Relaxed surfaces of BeCMg (P4/nmm)

Miller indices refer to the conventional cell with roughly a = 3.1 Å, c = 5.1 Å. A slab's termination, or an adsorbate's site, needn't be the most stable one. Unless it was free, the lattice is the bulk crystal's, which may come from another functional.

A (001) slab (6 Be, 6 C and 6 Mg atoms), relaxed in r2SCAN:
18
Lattice="3.1988 0 0 0 3.1988 0 0 0 28.6275" pbc="T T F"
Mg 2.399 2.399 7.117
C 0.8 0.8 7.946
Be 2.399 0.8 8.995
Be 0.8 2.399 8.995
C 2.399 2.399 10.096
Mg 0.8 0.8 10.839
Mg 2.399 2.399 12.472
C 0.8 0.8 13.226
Be 2.399 0.8 14.314
Be 0.8 2.399 14.314
C 2.399 2.399 15.401
Mg 0.8 0.8 16.155
Mg 2.399 2.399 17.789
C 0.8 0.8 18.532
Be 2.399 0.8 19.633
Be 0.8 2.399 19.633
C 2.399 2.399 20.681
Mg 0.8 0.8 21.51
